Relaxed structures from a DFT study of the aqueous equilibrium [Co(C3H3O4)(H2O)5]⁺ ⇌ [Co(C3H2O4)(H2O)4] + H2O + H⁺; ligand, in any protonation state: malonate

They can include metastable forms and fragments. Learned potentials proposed many of the starting structures.

A dissolved species (3 C, 1 Co, 13 H and 9 O atoms, charge +1, quartet), relaxed in B3LYP-D4 in a continuum of water:
26
pbc="F F F"
Co -1.004 0.734 0.347
O 0.703 -0.374 -0.115
C 0.94 -1.1 -1.145
O 0.17 -1.217 -2.118
C 2.272 -1.841 -1.183
C 3.097 -1.944 0.09
O 4.072 -2.677 0.155
O 2.74 -1.196 1.12
H 2.906 -1.325 -1.926
H 2.115 -2.854 -1.579
O -0.109 2.572 -0.268
O -2.713 1.851 0.928
O -0.072 1.083 2.23
O -1.871 0.354 -1.541
O -1.932 -1.042 1.072
H -1.183 -0.247 -1.948
H 1.896 -0.701 0.86
H 0.858 2.535 -0.341
H -0.419 2.919 -1.12
H -2.594 2.814 0.951
H -3.509 1.7 0.393
H -0.534 1.705 2.815
H 0.093 0.294 2.771
H -1.95 1.123 -2.127
H -2.655 -1.374 0.514
H -1.319 -1.789 1.166

A dissolved species (3 C, 1 Co, 11 H and 8 O atoms, charge +1, quartet), relaxed in B3LYP-D4 in a continuum of water:
23
pbc="F F F"
Co 0.711 -0.075 0.427
O -0.058 1.639 -0.363
C -1.159 1.838 -0.978
O -1.53 2.947 -1.395
C -2.117 0.649 -1.179
C -1.471 -0.657 -1.535
O -2.081 -1.31 -2.505
O -0.476 -1.122 -0.98
H -2.621 0.488 -0.209
H -2.885 0.904 -1.916
O 2.318 0.087 -0.979
O 1.923 0.961 1.847
O 1.597 -1.897 1.053
O -0.833 -0.326 1.877
H -1.636 -2.165 -2.67
H 2.211 0.835 -1.589
H 3.201 0.198 -0.589
H 2.15 1.871 1.595
H 1.552 1.028 2.742
H 2.416 -1.824 1.571
H 1.025 -2.502 1.552
H -1.649 -0.74 1.551
H -0.587 -0.827 2.671

A dissolved species (3 C, 1 Co, 13 H and 9 O atoms, charge +1, quartet), relaxed in B3LYP-D4 in a continuum of water:
26
pbc="F F F"
Co -0.17 0.878 1.02
O -0.883 -0.675 -0.145
C -0.984 -0.68 -1.413
O -1.267 0.319 -2.115
C -0.68 -2.003 -2.102
C 0.809 -2.25 -2.177
O 1.673 -1.532 -1.699
O 1.1 -3.364 -2.841
H -1.083 -2.027 -3.125
H -1.126 -2.841 -1.543
O 0.295 -0.456 2.624
O 1.722 0.638 0.062
O -2.088 1.058 1.953
O 0.736 2.374 2.238
O -0.751 2.298 -0.452
H -1.021 1.692 -1.202
H 0.803 3.253 1.832
H 1.716 -0.119 -0.569
H -2.746 1.539 1.426
H 1.242 -0.572 2.803
H 0.329 2.52 3.107
H 2.476 0.484 0.653
H -2.099 1.48 2.828
H -0.017 2.833 -0.792
H 2.068 -3.493 -2.87
H -0.053 -1.354 2.499

A dissolved species with 12 outer waters (3 C, 1 Co, 37 H and 21 O atoms, charge +1, quartet), relaxed in B3LYP-D4 in a continuum of water:
62
pbc="F F F"
Co -0.215 -0.427 -0.215
O 1.704 -1.091 -0.794
C 2.06 -1.723 -1.851
O 1.328 -1.905 -2.843
C 3.489 -2.253 -1.896
C 4.284 -2.317 -0.603
O 5.342 -2.92 -0.528
O 3.793 -1.668 0.441
H 4.055 -1.593 -2.578
H 3.5 -3.247 -2.365
O 0.295 1.635 -0.457
O -2.156 0.119 0.526
O 0.61 -0.449 1.748
O -0.849 -0.491 -2.286
O -0.899 -2.437 -0.057
H -0.113 -1.053 -2.656
H 2.888 -1.282 0.171
H 1.236 1.879 -0.23
H 0.162 1.903 -1.398
H -2.38 1.074 0.428
H -2.867 -0.436 0.127
H -0.077 -0.421 2.444
H 1.345 0.149 2.041
H -0.73 0.406 -2.69
H -1.86 -2.448 -0.262
H -0.842 -2.794 0.867
O 2.685 1.064 2.592
H 2.512 1.632 3.38
H 3.446 0.475 2.816
O -2.106 2.817 0.239
H -1.146 2.62 0.14
H -2.186 3.41 1.001
O -0.99 -3.295 2.531
H -1.285 -2.431 2.897
H -0.122 -3.454 2.934
O -2.854 3.235 -2.424
H -3.535 2.551 -2.638
H -2.708 3.165 -1.455
O 4.789 -0.678 2.892
H 4.682 -1.332 3.6
H 4.566 -1.158 2.068
O -1.771 -0.706 3.128
H -2.114 -0.339 2.281
H -2.239 -0.25 3.843
O -0.513 2.088 -3.02
H -1.379 2.574 -2.913
H -0.076 2.443 -3.808
O 2.14 2.658 4.776
H 1.189 2.69 4.966
H 2.392 3.585 4.64
O -3.358 -1.108 -3.117
H -2.404 -0.937 -2.91
H -3.37 -1.683 -3.898
O -3.601 -1.908 -0.548
H -4.419 -2.326 -0.244
H -3.702 -1.746 -1.517
O 2.829 2.2 0.161
H 3.025 3.146 0.229
H 2.863 1.854 1.091
O -4.687 1.304 -3.141
H -4.24 0.423 -3.152
H -5.415 1.207 -2.508
